Relaxed point defects in La3Bi5O12 (I-43m)

Each is one defect in a periodic cell, named by the atoms that it adds and removes. Nearby atoms may have rearranged, and its site needn't be the most stable one. Unless it was free, the lattice is the bulk crystal's, which may come from another functional.

O in place of one Bi atom (Bi19La12O49, charge -3), loosely relaxed in r2SCAN:
80
Lattice="0 0 -11.3563 0 11.3563 0 11.3563 0 0" pbc="T T T"
La 5.627 2.722 -11.305
Bi 11.337 3.172 -11.326
La 2.837 5.646 -11.315
O 10.155 4.466 -10.202
O 1.093 6.898 -10.232
O 7.217 1.295 -10.059
O 4.508 4.468 -10.072
O 6.739 6.923 -10.132
O 9.743 7.575 -9.876
O 7.481 9.901 -9.902
O 1.544 3.839 -9.797
O 4.434 9.708 -9.706
O 4.045 1.704 -9.605
O 7.247 4.204 -9.507
O 3.89 6.969 -9.36
Bi 5.648 5.698 -8.843
La 5.556 0.052 -8.72
Bi 8.568 2.791 -8.58
Bi 2.79 8.649 -8.65
La 11.294 5.724 -8.506
Bi 8.371 8.515 -8.517
Bi 2.948 2.965 -8.392
Bi 11.355 0.058 -8.193
O 9.744 9.874 -7.58
O 1.549 1.564 -7.487
O 9.543 4.195 -7.188
O 1.618 7.218 -7.222
O 7.241 1.922 -7.149
O 3.888 9.349 -6.965
O 10.144 1.204 -6.937
O 9.916 6.94 -6.941
O 6.739 10.13 -6.921
O 1.092 10.231 -6.902
O 4.519 1.178 -6.801
O 1.144 4.515 -6.838
Bi 2.411 5.762 -5.764
La 8.433 0.005 -5.714
La 11.329 2.84 -5.662
Bi 8.796 5.676 -5.678
La 11.294 8.504 -5.727
Bi 5.649 8.837 -5.699
Bi 5.633 2.482 -5.636
La 2.836 11.309 -5.648
O 10.021 4.462 -4.463
O 1.144 6.835 -4.518
O 4.51 10.068 -4.467
O 10.156 10.2 -4.471
O 1.169 1.18 -4.384
O 6.838 1.263 -4.446
O 9.542 7.187 -4.196
O 7.248 9.507 -4.203
O 4.077 1.825 -4.125
O 1.798 4.133 -4.136
O 9.809 1.538 -3.845
O 1.544 9.795 -3.841
Bi 11.339 11.324 -3.176
Bi 2.948 8.389 -2.967
Bi 8.437 2.898 -2.901
Bi 2.711 2.765 -2.765
La 11.329 5.66 -2.843
Bi 8.569 8.578 -2.791
La 5.628 11.304 -2.72
Bi 5.634 5.634 -2.485
O 7.243 7.147 -1.925
O 4.077 4.126 -1.829
O 4.041 9.606 -1.704
O 1.549 7.484 -1.565
O 7.588 1.516 -1.518
O 9.81 3.84 -1.54
O 6.838 4.446 -1.265
O 7.215 10.056 -1.296
O 4.294 1.212 -1.212
O 1.168 4.381 -1.182
O 4.519 6.803 -1.184
O 10.145 6.932 -1.205
O 5.233 0.398 -0.396
Bi 0 8.188 -0.06
La 5.553 8.72 -0.051
Bi 8.292 0.018 -0.02
La 8.432 5.711 -0.007

O in place of one Bi atom (Bi19La12O49, charge -5), loosely relaxed in r2SCAN:
80
Lattice="0 0 -11.3563 0 11.3563 0 11.3563 0 0" pbc="T T T"
La 8.435 5.667 -11.351
Bi 3.26 0.015 -11.34
La 5.639 2.78 -11.311
Bi 0.044 3.258 -11.318
La 2.781 5.645 -11.302
O 4.569 4.562 -10.253
O 7.117 1.184 -10.182
O 10.026 4.394 -10.173
O 1.183 7.112 -10.155
O 4.387 10.003 -10.164
O 6.914 6.92 -10.123
O 4.237 1.358 -9.994
O 1.384 4.221 -9.98
O 9.817 7.526 -9.853
O 7.541 9.823 -9.861
O 7.184 4.065 -9.541
O 4.072 7.165 -9.523
Bi 5.563 5.578 -8.737
La 5.644 0.038 -8.585
Bi 8.583 2.718 -8.644
La 0.056 5.633 -8.57
Bi 2.721 8.574 -8.629
Bi 8.422 8.428 -8.483
Bi 0.033 0.026 -8.102
O 9.796 9.808 -7.523
O 7.178 1.816 -7.296
O 1.829 7.169 -7.274
O 9.491 4.11 -7.242
O 4.119 9.474 -7.234
O 1.376 1.363 -7.128
O 10.022 1.183 -6.962
O 1.186 10.01 -6.963
O 4.422 4.585 -6.889
O 10.026 6.838 -6.895
O 6.854 10.007 -6.909
O 4.57 1.082 -6.793
O 1.138 4.542 -6.814
Bi 5.582 2.57 -5.774
Bi 2.663 5.557 -5.819
Bi 8.793 5.6 -5.754
La 2.775 0.041 -5.709
La 0.055 2.789 -5.723
La 0.001 8.427 -5.681
Bi 5.609 8.792 -5.749
La 8.441 11.349 -5.696
O 6.871 1.246 -4.484
O 10.024 4.459 -4.511
O 4.457 10.015 -4.509
O 1.229 6.983 -4.376
O 10.156 10.151 -4.438
O 1.175 1.2 -4.241
O 4.061 1.829 -4.191
O 1.819 4.077 -4.178
O 9.45 7.176 -4.181
O 7.186 9.475 -4.175
O 9.796 1.491 -3.837
O 1.513 9.857 -3.807
Bi 11.293 11.317 -3.125
Bi 8.432 2.886 -2.924
La 0.011 5.673 -2.927
Bi 2.852 8.419 -2.938
La 5.66 11.343 -2.917
Bi 2.714 2.727 -2.779
Bi 8.543 8.538 -2.815
Bi 5.606 5.602 -2.566
O 4.118 4.117 -1.872
O 7.181 7.179 -1.893
O 7.532 1.487 -1.558
O 9.804 3.815 -1.551
O 3.857 9.806 -1.557
O 1.516 7.543 -1.501
O 4.394 1.19 -1.346
O 1.188 4.397 -1.335
O 6.857 4.449 -1.348
O 4.459 6.841 -1.337
O 10.157 6.918 -1.203
O 6.921 10.149 -1.206
Bi 8.236 11.305 -0.062
Bi 11.302 8.227 -0.041
La 5.666 8.433 -0.01

O in place of one Bi atom (Bi19La12O49, charge +2, atomic moments summing to 0.9 μB), loosely relaxed in r2SCAN:
80
Lattice="0 0 -11.3563 0 11.3563 0 11.3563 0 0" pbc="T T T"
La 5.622 2.811 -11.26
Bi 0.032 3.2 -11.329
La 2.847 5.699 -11.269
Bi 11.332 8.341 -11.338
La 5.58 8.512 -11.186
O 6.896 1.119 -10.177
O 10.213 4.48 -10.17
O 4.512 4.509 -10.053
O 6.85 6.87 -10.024
O 1.396 7.424 -9.966
O 1.582 3.926 -9.785
O 9.877 7.535 -9.828
O 3.879 9.749 -9.782
O 7.417 9.768 -9.833
O 4.09 1.67 -9.697
O 7.218 4.09 -9.603
O 4.109 7.045 -9.337
Bi 5.768 5.579 -8.77
Bi 8.595 2.755 -8.602
La 5.481 11.346 -8.588
La 0.009 5.739 -8.527
Bi 2.86 8.504 -8.488
Bi 8.472 8.486 -8.465
Bi 0.077 0.052 -8.368
Bi 2.966 2.907 -8.448
O 9.892 9.861 -7.578
O 1.58 1.478 -7.522
O 1.393 9.967 -7.421
O 7.203 1.852 -7.255
O 9.509 4.165 -7.243
O 1.808 7.227 -7.191
O 10.222 1.196 -7.055
O 4.072 9.412 -7.032
O 10.108 6.88 -6.86
O 6.822 10.068 -6.909
O 4.51 1.18 -6.778
O 1.177 4.594 -6.79
La 8.523 0.027 -5.817
La 11.336 8.562 -5.769
Bi 5.688 2.521 -5.702
La 11.329 2.835 -5.707
Bi 2.561 5.628 -5.658
Bi 8.853 5.679 -5.685
La 2.843 11.3 -5.686
Bi 5.742 8.819 -5.619
O 10.21 10.238 -4.562
O 6.939 1.321 -4.536
O 10.095 4.507 -4.488
O 1.21 1.191 -4.435
O 1.456 6.977 -4.403
O 4.503 10.047 -4.439
O 9.579 7.258 -4.15
O 4.194 1.847 -4.067
O 1.844 4.189 -4.127
O 7.261 9.6 -4.131
O 1.496 9.795 -3.959
O 9.828 1.573 -3.877
Bi 11.299 0.047 -3.217
Bi 2.689 8.322 -3.055
La 5.821 11.354 -2.963
Bi 8.443 2.911 -2.881
Bi 2.744 2.789 -2.787
La 11.308 5.688 -2.802
Bi 8.596 8.56 -2.755
Bi 5.648 5.662 -2.437
O 7.235 7.188 -1.85
O 4.119 4.078 -1.725
O 7.469 1.486 -1.572
O 9.832 3.857 -1.525
O 1.474 7.538 -1.51
O 3.852 10.043 -1.477
O 4.082 0.931 -1.226
O 6.851 4.466 -1.228
O 4.49 6.883 -1.171
O 10.178 7.004 -1.156
O 1.183 4.49 -1.147
O 6.755 10.165 -1.12
O 3.511 11.161 -0.702
La 8.509 5.687 -0.009
Bi 8.123 11.302 -0.011

O in place of one Bi atom (Bi19La12O49, charge +4, atomic moments summing to 0.9 μB), loosely relaxed in r2SCAN:
80
Lattice="0 0 -11.3563 0 11.3563 0 11.3563 0 0" pbc="T T T"
La 2.855 5.67 -11.354
La 8.513 5.566 -11.32
Bi 11.297 8.119 -11.3
La 5.845 8.41 -11.332
O 4.114 10.127 -10.367
O 6.735 1.128 -10.283
O 10.214 4.274 -10.176
O 1.195 6.859 -10.168
O 6.9 6.792 -10.003
O 1.52 3.787 -9.885
O 3.916 1.608 -9.757
O 9.829 7.431 -9.763
O 7.485 9.786 -9.843
O 4.248 4.369 -9.665
O 7.128 4.103 -9.487
O 4.196 7.228 -9.485
Bi 5.687 5.662 -8.709
Bi 8.555 2.777 -8.581
La 5.593 0.143 -8.496
Bi 2.833 2.833 -8.539
La 0.02 5.59 -8.534
Bi 8.437 8.444 -8.45
Bi 2.76 8.526 -8.535
Bi 11.299 11.282 -8.18
O 1.529 1.556 -7.505
O 9.818 9.786 -7.458
O 4.102 9.696 -7.293
O 7.136 1.796 -7.247
O 9.581 4.09 -7.215
O 4.297 1.785 -7.052
O 1.834 4.28 -7.103
O 1.879 7.138 -7.126
O 10.206 1.173 -6.901
O 1.175 10.227 -6.856
O 6.816 10.19 -6.889
O 10.216 6.802 -6.835
Bi 5.753 2.719 -5.751
La 2.836 0.112 -5.676
La 0.028 2.805 -5.658
Bi 2.748 5.695 -5.707
Bi 8.902 5.686 -5.672
Bi 5.652 8.949 -5.686
La 8.5 0.002 -5.647
La 11.341 8.54 -5.633
O 6.829 1.387 -4.507
O 10.22 4.511 -4.546
O 4.498 10.269 -4.526
O 1.547 6.945 -4.377
O 4.128 2.022 -4.336
O 10.182 10.207 -4.347
O 1.835 4.19 -4.223
O 7.233 9.512 -4.183
O 9.593 7.202 -4.109
O 1.404 1.414 -3.969
O 9.888 1.561 -3.861
O 1.498 9.861 -3.819
Bi 11.346 0.025 -3.03
Bi 2.701 8.314 -3
Bi 2.865 2.886 -2.875
Bi 8.461 2.886 -2.903
La 5.589 0.193 -2.843
La 0.015 5.611 -2.805
Bi 8.59 8.599 -2.798
Bi 5.731 5.761 -2.507
O 4.033 4.344 -1.914
O 7.259 7.223 -1.748
O 3.919 1.605 -1.63
O 7.412 1.565 -1.583
O 9.872 3.804 -1.529
O 1.519 7.377 -1.534
O 1.379 3.923 -1.413
O 3.885 9.893 -1.256
O 6.749 4.472 -1.213
O 4.51 6.887 -1.217
O 6.812 10.223 -1.218
O 10.199 6.807 -1.133
Bi 11.336 2.961 -0.055
O 3.558 10.665 -0.141
Bi 8.102 0.008 -0.038
La 5.457 2.797 -0.008

O in place of one Bi atom (Bi19La12O49, charge -2, atomic moments summing to 0.9 μB), loosely relaxed in r2SCAN:
80
Lattice="0 0 -11.3563 0 11.3563 0 11.3563 0 0" pbc="T T T"
Bi 11.342 3.168 -11.316
La 2.816 5.657 -11.323
La 5.648 2.82 -11.203
O 10.161 4.46 -10.185
O 1.113 6.925 -10.228
O 7.162 1.28 -10.068
O 4.497 4.532 -10.053
O 6.789 6.923 -10.118
O 9.767 7.575 -9.877
O 4.381 9.853 -9.851
O 7.479 9.896 -9.897
O 1.559 3.852 -9.8
O 4.096 1.758 -9.595
O 7.21 4.19 -9.495
O 3.98 7.088 -9.448
Bi 5.656 5.747 -8.826
La 5.553 0.042 -8.654
Bi 2.802 8.693 -8.694
Bi 8.557 2.788 -8.561
La 11.304 5.738 -8.512
Bi 8.391 8.514 -8.516
Bi 2.944 2.986 -8.373
Bi 0.002 0.061 -8.203
O 9.768 9.876 -7.579
O 1.553 1.571 -7.493
O 9.535 4.192 -7.19
O 1.676 7.241 -7.244
O 7.225 1.917 -7.138
O 3.979 9.439 -7.086
O 10.152 1.212 -6.94
O 9.933 6.932 -6.933
O 6.789 10.117 -6.923
O 1.113 10.226 -6.927
O 4.497 1.21 -6.777
O 1.143 4.529 -6.83
Bi 2.43 5.775 -5.778
La 8.46 0.001 -5.717
La 11.319 2.848 -5.662
Bi 8.792 5.676 -5.678
La 11.305 8.509 -5.741
Bi 5.657 8.823 -5.748
La 2.818 11.318 -5.658
Bi 5.639 2.475 -5.6
O 10.003 4.453 -4.454
O 1.146 6.829 -4.53
O 4.499 10.049 -4.531
O 10.162 10.184 -4.465
O 1.16 1.192 -4.38
O 6.841 1.218 -4.448
O 9.536 7.189 -4.193
O 7.213 9.495 -4.191
O 1.826 4.137 -4.14
O 4.111 1.777 -4.048
O 1.56 9.799 -3.855
O 9.788 1.512 -3.807
Bi 11.343 11.313 -3.172
Bi 2.944 8.371 -2.986
Bi 8.409 2.863 -2.866
La 11.32 5.66 -2.85
Bi 2.684 2.767 -2.769
Bi 8.558 8.56 -2.789
La 5.648 11.201 -2.82
Bi 5.64 5.598 -2.477
O 7.227 7.134 -1.918
O 4.11 4.048 -1.781
O 4.093 9.596 -1.757
O 1.553 7.491 -1.572
O 7.455 1.492 -1.496
O 9.788 3.803 -1.514
O 7.159 10.064 -1.281
O 1.159 4.378 -1.194
O 6.841 4.447 -1.219
O 4.497 6.777 -1.215
O 10.152 6.935 -1.212
O 4.259 1.118 -1.12
O 5.088 0.347 -0.346
Bi 0.001 8.2 -0.064
Bi 8.266 0.01 -0.013
La 8.459 5.714 0
La 5.549 8.653 -0.041

O in place of one Bi atom (Bi19La12O49, charge -4, atomic moments summing to 0.9 μB), loosely relaxed in r2SCAN:
80
Lattice="0 0 -11.3563 0 11.3563 0 11.3563 0 0" pbc="T T T"
Bi 3.257 0.039 -11.302
La 5.651 2.768 -11.313
Bi 0.042 3.246 -11.32
La 2.766 5.639 -11.336
O 4.538 4.547 -10.285
O 7.125 1.173 -10.174
O 10.006 4.363 -10.171
O 1.195 7.117 -10.166
O 4.374 9.996 -10.157
O 6.89 6.899 -10.085
O 4.247 1.36 -9.967
O 1.368 4.23 -9.993
O 9.808 7.515 -9.865
O 7.539 9.801 -9.867
O 7.171 4.047 -9.561
O 4.094 7.166 -9.568
Bi 5.566 5.623 -8.844
La 5.664 0.006 -8.586
Bi 8.573 2.718 -8.637
La 0.02 5.641 -8.596
Bi 2.74 8.561 -8.617
Bi 8.439 8.429 -8.47
Bi 0.056 0.04 -8.098
O 9.816 9.801 -7.515
O 7.177 1.785 -7.277
O 1.783 7.165 -7.267
O 9.447 4.118 -7.23
O 4.138 9.429 -7.218
O 1.392 1.362 -7.112
O 10.027 1.177 -6.966
O 1.202 9.997 -6.984
O 4.492 5.326 -6.857
O 10.007 6.849 -6.899
O 6.87 9.991 -6.898
O 4.581 1.022 -6.777
O 1.065 4.546 -6.82
Bi 2.512 5.62 -5.794
La 2.771 0.007 -5.696
Bi 5.615 2.47 -5.745
La 0.042 2.765 -5.705
Bi 8.79 5.607 -5.738
La 11.335 8.449 -5.703
Bi 5.63 8.77 -5.727
La 8.463 11.324 -5.707
O 6.859 1.265 -4.502
O 10.02 4.452 -4.5
O 1.275 6.899 -4.468
O 4.46 9.992 -4.488
O 10.161 10.152 -4.451
O 1.187 1.173 -4.231
O 4.087 1.784 -4.179
O 1.809 4.047 -4.193
O 9.492 7.188 -4.16
O 7.208 9.491 -4.151
O 9.799 1.482 -3.826
O 1.49 9.8 -3.821
Bi 11.3 11.296 -3.122
Bi 8.444 2.888 -2.915
La 11.349 5.653 -2.909
Bi 2.888 8.43 -2.919
La 5.651 11.326 -2.896
Bi 2.727 2.719 -2.785
Bi 8.561 8.546 -2.797
Bi 5.619 5.609 -2.566
O 4.129 4.119 -1.901
O 7.197 7.187 -1.869
O 7.534 1.482 -1.561
O 9.81 3.834 -1.553
O 1.489 7.516 -1.553
O 3.842 9.803 -1.543
O 1.192 4.364 -1.355
O 4.39 1.178 -1.331
O 6.859 4.45 -1.342
O 4.459 6.85 -1.349
O 10.163 6.884 -1.192
O 6.906 10.153 -1.196
Bi 11.305 8.218 -0.054
Bi 8.238 11.297 -0.058
La 8.446 5.649 -0.007
La 5.656 8.448 -0.022

La in place of one O atom (Bi20La13O47, charge +1, atomic moments summing to 1.5 μB), loosely relaxed in r2SCAN:
80
Lattice="0 0 -11.3563 0 11.3563 0 11.3563 0 0" pbc="T T T"
Bi 0.006 0.003 -11.315
Bi 8.142 0.055 -11.268
La 5.739 2.871 -11.343
Bi 11.326 3.263 -11.328
La 2.875 5.735 -11.344
La 8.528 5.734 -11.273
Bi 0.059 8.139 -11.268
La 5.736 8.524 -11.273
Bi 3.264 11.322 -11.33
O 6.905 1.271 -10.059
O 10.157 4.48 -10.062
O 1.277 6.904 -10.058
O 4.48 10.153 -10.064
O 6.981 6.978 -9.917
O 3.859 1.563 -9.77
O 1.568 3.859 -9.77
O 4.408 4.403 -9.849
O 9.874 7.535 -9.713
O 7.536 9.87 -9.713
O 7.136 4.239 -9.554
O 4.243 7.13 -9.554
Bi 5.754 5.749 -8.735
Bi 3.154 3.149 -8.605
Bi 8.508 2.847 -8.466
Bi 2.851 8.502 -8.465
La 5.71 0.011 -8.425
La 0.018 5.708 -8.424
Bi 8.498 8.495 -8.369
La 0.052 0.047 -7.853
O 9.882 9.877 -7.371
O 7.054 1.939 -7.161
O 1.946 7.048 -7.16
O 9.386 4.301 -7.11
O 4.307 9.381 -7.11
O 9.931 1.482 -6.995
O 1.486 9.925 -6.994
O 4.372 1.237 -6.834
O 1.243 4.367 -6.834
O 10.144 6.933 -6.772
O 6.938 10.14 -6.772
La 8.509 0.093 -5.582
Bi 5.526 2.503 -5.602
La 11.083 3.03 -5.59
Bi 2.51 5.52 -5.601
Bi 8.776 5.881 -5.592
La 0.097 8.505 -5.582
Bi 5.886 8.771 -5.593
La 3.035 11.078 -5.59
O 0.908 0.903 -5.456
O 6.8 1.313 -4.439
O 1.319 6.795 -4.44
O 9.884 4.615 -4.34
O 4.62 9.877 -4.34
O 10.207 10.202 -4.32
O 4.02 1.7 -4.077
O 1.704 4.016 -4.077
O 9.603 7.336 -4.078
O 7.34 9.601 -4.08
O 9.813 1.672 -3.858
O 1.678 9.808 -3.859
Bi 0.197 0.192 -3.49
Bi 8.408 2.987 -2.839
La 11.351 5.714 -2.771
Bi 2.991 8.402 -2.839
La 5.717 11.346 -2.772
Bi 8.683 8.68 -2.675
Bi 2.79 2.786 -2.649
Bi 5.771 5.765 -2.51
O 4.171 4.168 -1.857
O 7.269 7.266 -1.804
O 7.47 1.597 -1.469
O 9.795 3.922 -1.485
O 1.601 7.466 -1.469
O 3.923 9.791 -1.486
O 4.448 1.248 -1.171
O 1.253 4.444 -1.171
O 6.877 4.552 -1.23
O 4.556 6.874 -1.233
O 10.166 6.962 -1.138
O 6.962 10.163 -1.137

La in place of one O atom (Bi20La13O47, charge +3), loosely relaxed in r2SCAN:
80
Lattice="0 0 -11.3563 0 11.3563 0 11.3563 0 0" pbc="T T T"
Bi 11.342 8.245 -11.351
La 5.686 2.761 -11.347
Bi 11.279 3.103 -11.322
O 7.125 1.198 -10.162
O 4.506 4.555 -10.183
O 1.15 6.999 -10.173
O 10.228 4.428 -10.11
O 4.419 9.98 -10.137
O 6.967 6.901 -10.022
O 4.201 1.303 -9.906
O 9.821 7.542 -9.762
O 7.626 9.854 -9.791
O 1.539 3.134 -9.568
O 7.225 4.097 -9.645
O 4.176 7.08 -9.344
Bi 5.828 5.596 -8.82
Bi 8.554 2.775 -8.55
Bi 2.769 4.664 -8.568
La 5.859 11.263 -8.581
La 11.159 5.865 -8.472
Bi 8.357 8.356 -8.454
Bi 2.846 8.521 -8.512
La 2.627 1.519 -8.428
Bi 10.887 11.172 -8.397
O 1.407 10.969 -7.47
O 9.896 9.674 -7.381
O 7.136 1.773 -7.258
O 9.333 4.196 -7.111
O 1.74 7.276 -7.06
O 4.148 9.439 -7.069
O 10.191 1.225 -7.041
O 4.373 1.136 -6.903
O 1.099 4.524 -6.802
O 9.905 6.918 -6.789
O 6.928 10.032 -6.835
Bi 5.575 2.464 -5.754
La 8.484 0.013 -5.595
Bi 8.694 5.712 -5.573
Bi 5.767 8.755 -5.639
La 11.155 2.915 -5.546
Bi 2.401 5.642 -5.498
La 11.258 8.432 -5.526
La 2.914 11.136 -5.416
O 1.126 1.15 -4.581
O 6.821 1.293 -4.514
O 9.927 4.507 -4.373
O 4.559 9.916 -4.365
O 10.172 10.188 -4.376
O 1.178 6.858 -4.328
O 4.058 1.719 -4.2
O 1.653 4.083 -4.086
O 9.561 7.246 -4.1
O 7.28 9.551 -4.121
O 9.784 1.563 -3.848
O 1.554 9.804 -3.849
Bi 0.004 0.063 -3.191
Bi 8.376 2.922 -2.884
Bi 2.923 8.391 -2.917
Bi 2.776 2.723 -2.769
La 5.744 11.332 -2.828
La 11.282 5.625 -2.733
Bi 8.607 8.597 -2.708
Bi 5.72 5.657 -2.588
O 4.094 4.188 -1.974
O 7.253 7.178 -1.83
O 3.927 9.759 -1.558
O 7.486 1.49 -1.546
O 9.771 3.821 -1.49
O 1.556 7.539 -1.493
O 4.528 6.902 -1.379
O 4.362 1.179 -1.283
O 6.844 4.451 -1.305
O 6.985 10.135 -1.158
O 10.154 6.962 -1.142
O 1.181 4.374 -1.025
La 2.838 5.826 -0.172
Bi 8.286 0.005 -0.063
Bi 3.26 11.2 -0.08
La 8.514 5.628 -0.031
La 5.758 8.465 -0.032

La in place of one O atom (Bi20La13O47, charge +5), loosely relaxed in r2SCAN:
80
Lattice="0 0 -11.3563 0 11.3563 0 11.3563 0 0" pbc="T T T"
Bi 8.216 11.353 -11.341
O 1.272 7.133 -10.252
O 10.382 4.383 -10.204
O 7.012 1.255 -10.1
O 4.356 10.116 -10.136
O 4.427 4.456 -10.007
O 6.973 6.905 -10.031
O 4.079 1.506 -9.854
O 1.673 3.389 -9.869
O 7.452 9.896 -9.787
O 9.965 7.866 -9.734
O 7.09 4.149 -9.641
O 4.204 7.179 -9.573
Bi 5.702 5.769 -8.817
Bi 8.187 2.653 -8.712
Bi 3.401 3.064 -8.698
La 11.297 6.24 -8.588
Bi 2.872 8.576 -8.577
Bi 8.324 8.483 -8.462
La 5.624 11.288 -8.472
La 11.268 3.083 -8.368
Bi 11.21 10.916 -8.276
O 9.702 9.861 -7.36
O 9.492 4.167 -7.301
O 1.788 7.121 -7.297
O 7.043 1.791 -7.215
O 4.22 9.441 -7.147
O 10.755 1.205 -7.033
O 1.261 10.149 -6.993
O 4.302 1.245 -6.857
O 1.098 4.317 -6.914
O 10.014 6.981 -6.852
O 6.916 10.062 -6.838
Bi 2.434 5.546 -5.765
Bi 8.822 5.665 -5.724
Bi 5.521 2.478 -5.622
Bi 5.774 8.773 -5.636
La 8.495 11.327 -5.585
La 0.001 8.499 -5.548
La 2.902 11.186 -5.508
La 11.335 2.786 -5.101
O 6.864 1.308 -4.487
O 1.292 6.791 -4.547
O 9.986 4.498 -4.43
O 4.526 9.953 -4.415
O 10.184 10.188 -4.373
O 1.265 1.084 -4.202
O 1.804 4.045 -4.155
O 4.125 1.71 -4.093
O 9.561 7.231 -4.133
O 7.283 9.596 -4.148
O 1.537 9.716 -3.822
O 9.85 1.522 -3.662
Bi 0.041 11.209 -3.026
Bi 8.337 2.894 -2.916
La 11.318 5.795 -2.852
Bi 2.987 8.383 -2.918
Bi 8.604 8.589 -2.751
La 5.711 11.317 -2.826
Bi 2.826 2.731 -2.705
Bi 5.71 5.705 -2.567
O 4.196 4.146 -1.839
O 7.23 7.207 -1.822
O 9.743 3.961 -1.594
O 1.544 7.464 -1.604
O 7.471 1.551 -1.48
O 3.849 9.782 -1.518
O 6.913 4.494 -1.341
O 4.501 6.869 -1.299
O 4.384 1.166 -1.227
O 1.197 4.447 -1.241
O 6.977 10.169 -1.163
O 10.163 7.017 -1.132
Bi 11.258 3.136 -0.345
La 5.694 2.819 -0.14
La 2.841 5.739 -0.101
La 8.515 5.683 -0.073
Bi 0.085 8.336 -0.149
La 5.694 8.521 -0.016
Bi 3.168 11.297 -0.044

La in place of one O atom (Bi20La13O47, charge -1, atomic moments summing to 1.4 μB), loosely relaxed in r2SCAN:
80
Lattice="0 0 -11.3563 0 11.3563 0 11.3563 0 0" pbc="T T T"
Bi 3.305 0.023 -11.273
Bi 8.184 0.029 -11.297
La 5.731 2.869 -11.311
Bi 0.024 3.299 -11.274
La 2.875 5.721 -11.31
La 8.516 5.722 -11.255
Bi 0.04 8.183 -11.293
La 5.721 8.512 -11.253
Bi 0.094 0.093 -11.19
O 4.554 4.547 -10.172
O 7 1.273 -10.051
O 1.274 6.988 -10.053
O 10.141 4.512 -10.02
O 4.509 10.128 -10.011
O 6.933 6.93 -9.932
O 4.043 1.621 -9.825
O 1.625 4.027 -9.827
O 9.855 7.549 -9.721
O 7.547 9.849 -9.72
O 7.2 4.2 -9.534
O 4.201 7.187 -9.531
Bi 5.664 5.657 -8.802
La 5.754 0.034 -8.451
Bi 2.759 2.747 -8.469
Bi 8.538 2.835 -8.484
Bi 2.842 8.533 -8.483
La 0.041 5.747 -8.448
Bi 8.477 8.474 -8.361
La 0.051 0.048 -7.827
O 9.847 9.843 -7.359
O 7.079 1.928 -7.169
O 1.929 7.073 -7.167
O 9.387 4.281 -7.086
O 4.284 9.379 -7.083
O 9.933 1.45 -6.925
O 1.453 9.93 -6.925
O 4.395 1.195 -6.836
O 1.206 4.387 -6.837
O 10.139 6.925 -6.769
O 6.928 10.136 -6.768
La 8.505 0.083 -5.564
Bi 5.528 2.503 -5.64
La 11.089 3.021 -5.576
Bi 2.507 5.524 -5.636
Bi 8.775 5.86 -5.601
La 0.086 8.502 -5.565
Bi 5.866 8.77 -5.601
La 3.025 11.084 -5.576
O 0.924 0.92 -5.358
O 6.786 1.304 -4.456
O 1.306 6.783 -4.455
O 9.894 4.621 -4.335
O 4.625 9.887 -4.334
O 10.204 10.2 -4.306
O 4.013 1.7 -4.12
O 1.7 4.012 -4.116
O 9.587 7.332 -4.077
O 7.338 9.584 -4.079
O 9.817 1.673 -3.833
O 1.677 9.814 -3.833
Bi 0.186 0.182 -3.431
La 5.712 0.002 -2.762
Bi 8.41 2.999 -2.819
La 0.005 5.711 -2.762
Bi 3.002 8.406 -2.818
Bi 2.792 2.786 -2.674
Bi 8.67 8.667 -2.664
Bi 5.764 5.759 -2.522
O 4.18 4.184 -1.957
O 7.272 7.262 -1.798
O 7.485 1.57 -1.502
O 9.799 3.914 -1.467
O 1.575 7.483 -1.498
O 3.916 9.797 -1.468
O 6.895 4.545 -1.264
O 4.55 6.891 -1.264
O 4.426 1.289 -1.235
O 1.284 4.421 -1.23
O 10.155 6.944 -1.137
O 6.936 10.145 -1.141

La in place of one O atom (Bi20La13O47, charge -3), loosely relaxed in r2SCAN:
80
Lattice="0 0 -11.3563 0 11.3563 0 11.3563 0 0" pbc="T T T"
Bi 8.189 0.004 -11.312
Bi 0.067 0.065 -11.274
La 5.747 2.85 -11.307
La 2.855 5.742 -11.308
Bi 0.01 8.185 -11.312
Bi 3.299 0.076 -11.231
Bi 0.079 3.297 -11.228
La 8.518 5.705 -11.242
La 5.708 8.514 -11.242
O 4.663 4.659 -10.35
O 7.048 1.297 -10.018
O 10.12 4.509 -9.973
O 1.302 7.045 -10.018
O 4.509 10.118 -9.976
O 6.935 6.932 -9.919
O 4.098 1.686 -9.776
O 1.691 4.096 -9.774
O 9.824 7.527 -9.704
O 7.525 9.82 -9.704
O 7.205 4.19 -9.516
O 4.193 7.2 -9.516
Bi 5.641 5.637 -8.815
La 5.76 0.053 -8.463
Bi 8.553 2.823 -8.499
La 0.058 5.758 -8.462
Bi 2.827 8.549 -8.5
Bi 8.452 8.45 -8.352
Bi 2.834 2.83 -8.327
La 0.046 0.042 -7.913
O 9.834 9.83 -7.362
O 7.095 1.933 -7.161
O 1.94 7.09 -7.16
O 9.388 4.254 -7.065
O 4.26 9.387 -7.067
O 9.945 1.417 -6.94
O 1.42 9.94 -6.938
O 4.43 1.16 -6.81
O 1.165 4.426 -6.809
O 10.148 6.907 -6.761
O 6.913 10.146 -6.762
La 8.518 0.07 -5.567
Bi 5.538 2.5 -5.642
La 11.105 2.991 -5.584
Bi 2.505 5.533 -5.64
Bi 8.783 5.836 -5.604
La 0.071 8.512 -5.567
Bi 5.841 8.78 -5.605
La 2.995 11.101 -5.585
O 0.918 0.914 -5.327
O 6.789 1.275 -4.46
O 1.278 6.784 -4.46
O 9.904 4.605 -4.333
O 4.61 9.899 -4.333
O 10.187 10.183 -4.279
O 4.002 1.697 -4.139
O 1.7 3.997 -4.138
O 9.567 7.326 -4.087
O 7.333 9.562 -4.09
O 9.811 1.659 -3.843
O 1.663 9.806 -3.844
Bi 0.17 0.166 -3.381
La 5.694 0.009 -2.755
Bi 8.418 2.996 -2.813
La 0.012 5.689 -2.755
Bi 3.001 8.413 -2.814
Bi 2.792 2.789 -2.674
Bi 8.656 8.652 -2.654
Bi 5.766 5.76 -2.524
O 4.201 4.197 -2.024
O 7.259 7.253 -1.77
O 7.477 1.56 -1.515
O 9.813 3.87 -1.458
O 1.566 7.471 -1.515
O 3.875 9.808 -1.459
O 4.426 1.338 -1.266
O 1.345 4.417 -1.268
O 6.916 4.531 -1.288
O 4.537 6.911 -1.289
O 10.11 6.891 -1.178
O 6.896 10.104 -1.18
